Relaxed structures: In0.375Ga0.625As0.0625Sb0.9375/In0.0625Al0.25Ga0.6875Sb on In0.125Al0.875Sb(001)

Each layer is strained to the substrate's lattice, and an alloy is one quasirandom cell.

Bulk In0.0625Al0.25Ga0.6875Sb, strained in its (001) plane (4 Al, 11 Ga, 1 In and 16 Sb atoms), relaxed in r2SCAN+rVV10:
32
Lattice="8.7823 0 0 0 8.7823 0 0 0 12.1915" pbc="T T T"
In 4.393 -0.001 0.766
Al 8.778 0.001 0.769
Ga 4.395 4.388 0.762
Ga 8.779 4.389 0.762
Sb 2.196 4.391 2.276
Sb 6.587 4.388 2.281
Sb 6.665 0.001 2.376
Sb 2.116 8.781 2.372
Ga 2.183 2.221 3.828
Ga 6.598 2.221 3.829
Ga 2.183 6.56 3.829
Ga 6.599 6.56 3.831
Sb 4.393 2.206 5.326
Sb 8.78 2.217 5.347
Sb 4.391 6.576 5.331
Sb 0 6.565 5.351
Ga 4.393 4.388 6.849
Al 4.392 0.003 6.858
Al 8.781 0.003 6.861
Ga 8.781 4.388 6.851
Sb 2.185 4.386 8.347
Sb 2.196 0.012 8.39
Sb 6.586 0 8.397
Sb 6.599 4.391 8.353
Ga 2.18 2.223 9.885
Ga 6.602 2.219 9.886
Al 2.181 6.569 9.886
Ga 6.603 6.563 9.887
Sb 0 2.207 11.427
Sb 4.392 2.282 11.356
Sb 4.4 6.495 11.361
Sb 8.774 6.576 11.434

A superlattice of the two layers (5 Al, 2 As, 30 Ga, 13 In and 46 Sb atoms), relaxed in r2SCAN:
96
Lattice="8.7823 0 0 0 8.7823 0 0 0 37.086" pbc="T T T"
Ga 4.445 4.396 0.732
In 4.438 0.002 0.777
In 8.707 8.75 0.828
In 8.722 4.421 0.89
Sb 2.34 4.423 2.293
Sb 2.203 8.753 2.407
Sb 6.428 4.416 2.498
Sb 6.545 8.761 2.611
In 2.238 2.236 3.986
Ga 6.523 2.232 4.018
In 2.34 6.549 4.09
Ga 6.441 6.554 4.116
Sb 8.694 2.307 5.522
Sb 8.699 6.482 5.527
Sb 4.465 2.19 5.656
As 4.481 6.581 5.665
In 8.767 0.002 7.105
Ga 8.756 4.397 7.116
Ga 4.427 4.482 7.058
Ga 4.435 8.68 7.06
Sb 2.214 4.409 8.561
Sb 6.576 4.407 8.609
Sb 2.321 8.762 8.654
Sb 6.483 8.765 8.7
Ga 2.255 2.224 10.107
Ga 6.54 2.224 10.118
Ga 2.239 6.556 10.138
Ga 6.555 6.557 10.142
Sb 8.777 2.177 11.548
Sb 8.776 6.6 11.552
Sb 4.409 2.294 11.681
Sb 4.411 6.485 11.687
In 8.737 4.401 13.234
In 4.427 0.002 13.279
Ga 4.435 4.387 13.287
In 8.723 8.766 13.298
Sb 2.272 4.409 14.767
Sb 6.512 4.401 14.941
Sb 2.196 8.754 14.91
Sb 6.558 8.76 15.082
In 2.183 2.241 16.481
Ga 6.579 2.235 16.483
In 2.291 6.528 16.568
Ga 6.492 6.532 16.564
Sb 4.476 2.286 18.049
As 4.492 6.474 18.043
Sb 8.682 2.225 18.094
Sb 8.689 6.554 18.085
Ga 4.436 4.481 19.528
In 4.43 8.678 19.52
Ga 8.744 4.398 19.613
Al 8.739 8.775 19.573
Sb 2.216 4.416 21.033
Sb 6.569 4.418 21.119
Sb 2.128 8.767 21.106
Sb 6.652 8.766 21.193
Ga 2.207 2.22 22.56
Ga 6.573 2.221 22.612
Ga 2.181 6.569 22.599
Ga 6.6 6.569 22.664
Sb 0.01 2.216 24.079
Sb 4.38 2.204 24.106
Sb 0.015 6.57 24.138
Sb 4.376 6.583 24.118
Al 0.006 0.017 25.617
Al 4.384 0.007 25.631
Ga 0.007 4.377 25.604
Ga 4.385 4.389 25.618
Sb 2.191 0.016 27.148
Sb 6.591 0.005 27.142
Sb 2.179 4.384 27.109
Sb 6.604 4.388 27.102
Ga 2.176 2.221 28.632
Ga 6.606 2.218 28.632
Al 2.176 6.573 28.632
Ga 6.609 6.567 28.628
Sb 4.387 2.282 30.087
Sb 4.398 6.498 30.094
Sb 0.003 2.199 30.171
Sb 8.778 6.587 30.179
Al 0.005 0.004 31.718
In 4.382 0.004 31.686
Ga 0.004 4.389 31.673
Ga 4.386 4.385 31.677
Sb 2.191 4.389 33.197
Sb 6.589 4.385 33.163
Sb 2.128 0.005 33.325
Sb 6.651 0.01 33.288
Ga 6.599 2.237 34.727
Ga 6.586 6.55 34.701
Ga 2.181 2.237 34.779
Ga 2.195 6.549 34.762
Sb 4.419 2.279 36.239
Sb 4.422 6.51 36.231
Sb 8.751 6.553 36.205
Sb 8.753 2.225 36.263
